Relaxed structures: CsY2F7

One point defect at a time was put into CsY2F7: F vacancy (site 1 of 3); F vacancy (site 2 of 3); F vacancy (site 3 of 3). The perfect cell has 40 atoms. Its lattice was held, and the atoms relaxed.

A neutral F vacancy (site 1 of 3) in CsY2F7 (Cmmm), 40-atom cell, spin-polarized, relaxed in HSE06:
{"group": "Fmmm", "cell": {"a": 8.783, "b": 14.032, "c": 23.225}, "sites": [["Cs", "8d", 0.25, 0, 0.25], ["Cs", "8e", 0.25, 0.25, 0], ["F", "4a", 0, 0, 0], ["F", "8c", 0, 0.25, 0.25], ["F", "16j", 0.25, 0.25, 0.1509], ["F", "16m", 0, 0.0945, 0.175], ["F", "16m", 0, 0.0951, 0.3243], ["F", "16m", 0, 0.154, 0.425], ["F", "16m", 0, 0.1558, 0.0751], ["F", "16n", 0.2497, 0, 0.3987], ["Y", "8i", 0, 0, 0.0954], ["Y", "8i", 0, 0, 0.4029], ["Y", "16m", 0, 0.2497, 0.1546]]}

A neutral F vacancy (site 1 of 3) in CsY2F7 (Cmmm), 40-atom cell, spin-polarized, relaxed in PBEsol:
{"group": "Fmmm", "cell": {"a": 8.734, "b": 13.947, "c": 22.95}, "sites": [["Cs", "8d", 0.25, 0, 0.25], ["Cs", "8e", 0.25, 0.25, 0], ["F", "4a", 0, 0, 0], ["F", "8c", 0, 0.25, 0.25], ["F", "16j", 0.25, 0.25, 0.1494], ["F", "16m", 0, 0.0944, 0.1758], ["F", "16m", 0, 0.095, 0.323], ["F", "16m", 0, 0.154, 0.4253], ["F", "16m", 0, 0.1559, 0.0742], ["F", "16n", 0.2497, 0, 0.3967], ["Y", "8i", 0, 0, 0.0958], ["Y", "8i", 0, 0, 0.4017], ["Y", "16m", 0, 0.2496, 0.1542]]}

A neutral F vacancy (site 1 of 3) in CsY2F7 (Cmmm), 40-atom cell, spin-polarized, relaxed in r2SCAN:
{"group": "Fmmm", "cell": {"a": 8.778, "b": 14.0, "c": 23.073}, "sites": [["Cs", "8d", 0.25, 0, 0.25], ["Cs", "8e", 0.25, 0.25, 0], ["F", "4a", 0, 0, 0], ["F", "8c", 0, 0.25, 0.25], ["F", "16j", 0.25, 0.25, 0.1493], ["F", "16m", 0, 0.0945, 0.1757], ["F", "16m", 0, 0.0949, 0.3235], ["F", "16m", 0, 0.1545, 0.4253], ["F", "16m", 0, 0.1557, 0.0743], ["F", "16n", 0.2497, 0, 0.397], ["Y", "8i", 0, 0, 0.0958], ["Y", "8i", 0, 0, 0.4026], ["Y", "16m", 0, 0.2497, 0.1543]]}

A neutral F vacancy (site 1 of 3) in CsY2F7 (Cmmm), 40-atom cell, spin-polarized, relaxed in r2SCAN+D3(BJ):
{"group": "Fmmm", "cell": {"a": 8.759, "b": 13.962, "c": 22.999}, "sites": [["Cs", "8d", 0.25, 0, 0.25], ["Cs", "8e", 0.25, 0.25, 0], ["F", "4a", 0, 0, 0], ["F", "8c", 0, 0.25, 0.25], ["F", "16j", 0.25, 0.25, 0.1488], ["F", "16m", 0, 0.0945, 0.1759], ["F", "16m", 0, 0.0949, 0.3237], ["F", "16m", 0, 0.1544, 0.426], ["F", "16m", 0, 0.1558, 0.0741], ["F", "16n", 0.2497, 0, 0.3968], ["Y", "8i", 0, 0, 0.0959], ["Y", "8i", 0, 0, 0.4032], ["Y", "16m", 0, 0.2498, 0.1541]]}

A neutral F vacancy (site 2 of 3) in CsY2F7 (Cmmm), 40-atom cell, spin-polarized, relaxed in HSE06:
39
Lattice="-7.0162 0 -4.3916 7.0161 0 -4.3916 0 -11.6123 -4.3916" pbc="T T T"
F -1.333 -9.866 -10.978
F 1.317 -9.866 -10.962
Y -0.008 -8.02 -10.971
F -0.007 -5.8 -10.962
Cs -7.006 -11.609 -8.776
Cs -0.026 -11.609 -8.775
F -3.515 -9.324 -8.779
F 3.5 -9.289 -8.778
F 0.002 -8.1 -8.775
Cs 3.498 -5.83 -8.78
F -0.044 -3.51 -8.775
F -1.333 -9.866 -6.571
F 1.317 -9.866 -6.586
Y -3.516 -9.393 -6.583
Y 3.5 -9.394 -6.582
Y -0.008 -8.019 -6.579
F -4.841 -7.546 -6.602
F -2.191 -7.546 -6.6
F 2.175 -7.546 -6.566
F 4.825 -7.546 -6.568
F -0.008 -5.799 -6.574
F -4.835 -4.051 -6.553
F -2.196 -4.051 -6.551
F 2.181 -4.052 -6.617
F 4.82 -4.052 -6.619
Y -0.008 -3.584 -6.579
Y -3.516 -2.211 -6.574
Y 3.5 -2.211 -6.593
F -1.338 -1.737 -6.585
F 1.322 -1.737 -6.574
F 3.5 -0.003 -6.566
F -0.017 -8.099 -4.383
Cs 3.502 -5.788 -4.388
F 0.032 -3.51 -4.383
F 3.5 -2.334 -4.388
Y -0.008 -3.584 -2.187
F -1.338 -1.738 -2.181
F 1.322 -1.737 -2.192
F 3.5 -0.003 -2.216

A neutral F vacancy (site 3 of 3) in CsY2F7 (Cmmm), 40-atom cell, spin-polarized, relaxed in HSE06:
39
Lattice="-7.0162 0 -4.3916 7.0162 0 -4.3916 0 -11.6123 -4.3916" pbc="T T T"
F -1.289 -9.866 -10.979
Y -0.025 -8 -10.979
F -3.451 -9.314 -8.784
F 3.565 -9.314 -8.783
F -0.025 -8.066 -8.783
Cs 3.498 -5.812 -8.785
F -0.002 -3.497 -8.783
F -1.308 -9.882 -6.587
F 1.333 -9.871 -6.587
Y -3.49 -9.405 -6.587
Y 3.512 -9.4 -6.587
Y -0.001 -8.023 -6.587
F -4.855 -7.635 -6.587
F 2.181 -7.553 -6.587
F -2.188 -7.546 -6.587
F 4.811 -7.546 -6.587
F -6.989 -5.785 -6.587
F 0 -5.805 -6.587
F -4.833 -4.056 -6.587
F -2.186 -4.067 -6.587
F 2.182 -4.068 -6.587
F 4.835 -4.064 -6.587
Y -0.003 -3.593 -6.587
Y -3.507 -2.217 -6.587
Y 3.501 -2.222 -6.587
F -1.326 -1.745 -6.587
F 1.32 -1.747 -6.587
F -3.492 0 -6.587
F 3.475 -0.001 -6.587
F -0.025 -8.066 -4.392
Cs 3.498 -5.812 -4.389
F -0.002 -3.497 -4.392
F -3.51 -2.305 -4.392
F 3.506 -2.305 -4.392
Cs -0.013 -0.003 -4.395
Cs 7.003 -0.003 -4.388
Y 0 -3.574 -2.196
F -1.335 -1.734 -2.196
F 1.326 -1.732 -2.196

A neutral F vacancy (site 3 of 3) in CsY2F7 (Cmmm), 40-atom cell, spin-polarized, relaxed in PBEsol:
39
Lattice="-6.9735 0 -4.3671 6.9735 0 -4.3671 0 -11.475 -4.3671" pbc="T T T"
F -1.279 -9.769 -10.918
Y -0.029 -7.911 -10.918
F -3.438 -9.179 -8.734
F 3.536 -9.179 -8.734
F -0.035 -7.999 -8.735
Cs 3.478 -5.743 -8.736
F 0.001 -3.422 -8.734
Cs 0.001 -0.004 -8.732
F -1.299 -9.788 -6.551
F 1.322 -9.775 -6.551
Y -3.466 -9.286 -6.551
Y 3.49 -9.281 -6.551
Y -0.002 -7.939 -6.551
F -4.826 -7.53 -6.551
F -2.177 -7.438 -6.551
F 2.168 -7.447 -6.551
F 4.776 -7.437 -6.551
F -6.944 -5.715 -6.551
F 0.002 -5.738 -6.551
F -4.802 -4.027 -6.551
F -2.172 -4.039 -6.551
F 2.171 -4.04 -6.551
F 4.806 -4.035 -6.551
Y -0.002 -3.541 -6.551
Y -3.483 -2.202 -6.551
Y 3.481 -2.206 -6.551
F -1.315 -1.706 -6.551
F 1.311 -1.708 -6.551
F -3.47 -0.001 -6.551
F 3.444 0 -6.551
F -0.035 -7.999 -4.366
Cs 3.478 -5.743 -4.365
F 0.001 -3.422 -4.367
F -3.488 -2.312 -4.367
F 3.486 -2.312 -4.367
Cs 0.001 -0.004 -4.37
Y 0.001 -3.519 -2.184
F -1.326 -1.691 -2.184
F 1.319 -1.691 -2.184

A neutral F vacancy (site 3 of 3) in CsY2F7 (Cmmm), 40-atom cell, spin-polarized, relaxed in r2SCAN:
39
Lattice="-6.9998 0 -4.3888 6.9998 0 -4.3888 0 -11.5366 -4.3888" pbc="T T T"
F -1.288 -9.822 -10.972
Y -0.019 -7.959 -10.972
F -3.452 -9.226 -8.778
F 3.547 -9.226 -8.777
F -0.035 -8.044 -8.777
Cs 3.495 -5.775 -8.779
F 0.001 -3.441 -8.777
F -1.312 -9.836 -6.583
F 1.327 -9.826 -6.583
Y -3.492 -9.334 -6.583
Y 3.505 -9.331 -6.583
Y -0.005 -7.982 -6.583
F -4.838 -7.548 -6.583
F -2.185 -7.481 -6.583
F 2.174 -7.49 -6.583
F 4.802 -7.483 -6.583
F 0 -5.769 -6.583
F -6.969 -5.749 -6.583
F -2.179 -4.057 -6.583
F 2.179 -4.059 -6.583
F 4.825 -4.054 -6.583
F -4.82 -4.046 -6.583
Y -0.002 -3.563 -6.583
Y -3.497 -2.211 -6.583
Y 3.494 -2.216 -6.583
F -1.32 -1.717 -6.583
F 1.317 -1.72 -6.583
F -3.484 -0.001 -6.583
F 3.462 -0.002 -6.583
F -0.035 -8.044 -4.389
Cs 3.495 -5.775 -4.388
F 0.001 -3.441 -4.389
F -3.5 -2.321 -4.389
F 3.499 -2.321 -4.389
Cs -0.004 -0.004 -4.387
Cs 6.996 -0.004 -4.39
Y 0.002 -3.545 -2.194
F -1.33 -1.706 -2.194
F 1.324 -1.704 -2.194

A neutral F vacancy (site 3 of 3) in CsY2F7 (Cmmm), 40-atom cell, spin-polarized, relaxed in r2SCAN+D3(BJ):
39
Lattice="-6.981 0 -4.3795 6.981 0 -4.3795 0 -11.4996 -4.3795" pbc="T T T"
F -1.281 -9.797 -10.949
Y -0.015 -7.935 -10.949
F -3.444 -9.191 -8.76
F 3.537 -9.191 -8.758
F -0.033 -8.026 -8.759
Cs -3.493 -5.757 -8.759
Cs 3.488 -5.757 -8.759
F -0.001 -3.424 -8.759
Cs 0 -0.003 -8.759
F -1.31 -9.812 -6.569
F 1.324 -9.801 -6.569
Y -3.487 -9.301 -6.569
Y 3.498 -9.3 -6.569
Y -0.005 -7.96 -6.569
F -4.823 -7.511 -6.569
F -2.178 -7.453 -6.569
F 2.17 -7.463 -6.569
F 4.791 -7.455 -6.569
F 0.001 -5.753 -6.569
F -6.953 -5.731 -6.569
F -2.174 -4.051 -6.569
F 2.173 -4.052 -6.569
F -4.808 -4.039 -6.569
F 4.811 -4.045 -6.569
Y -0.002 -3.552 -6.569
Y -3.488 -2.206 -6.569
Y 3.484 -2.209 -6.569
F -1.317 -1.708 -6.569
F 1.312 -1.711 -6.569
F -3.473 -0.002 -6.569
F 3.446 0 -6.569
F -0.033 -8.026 -4.38
F -0.001 -3.424 -4.38
F -3.493 -2.318 -4.379
F 3.488 -2.318 -4.38
Cs 0 -0.003 -4.379
Y 0.001 -3.531 -2.19
F -1.328 -1.693 -2.19
F 1.32 -1.693 -2.19
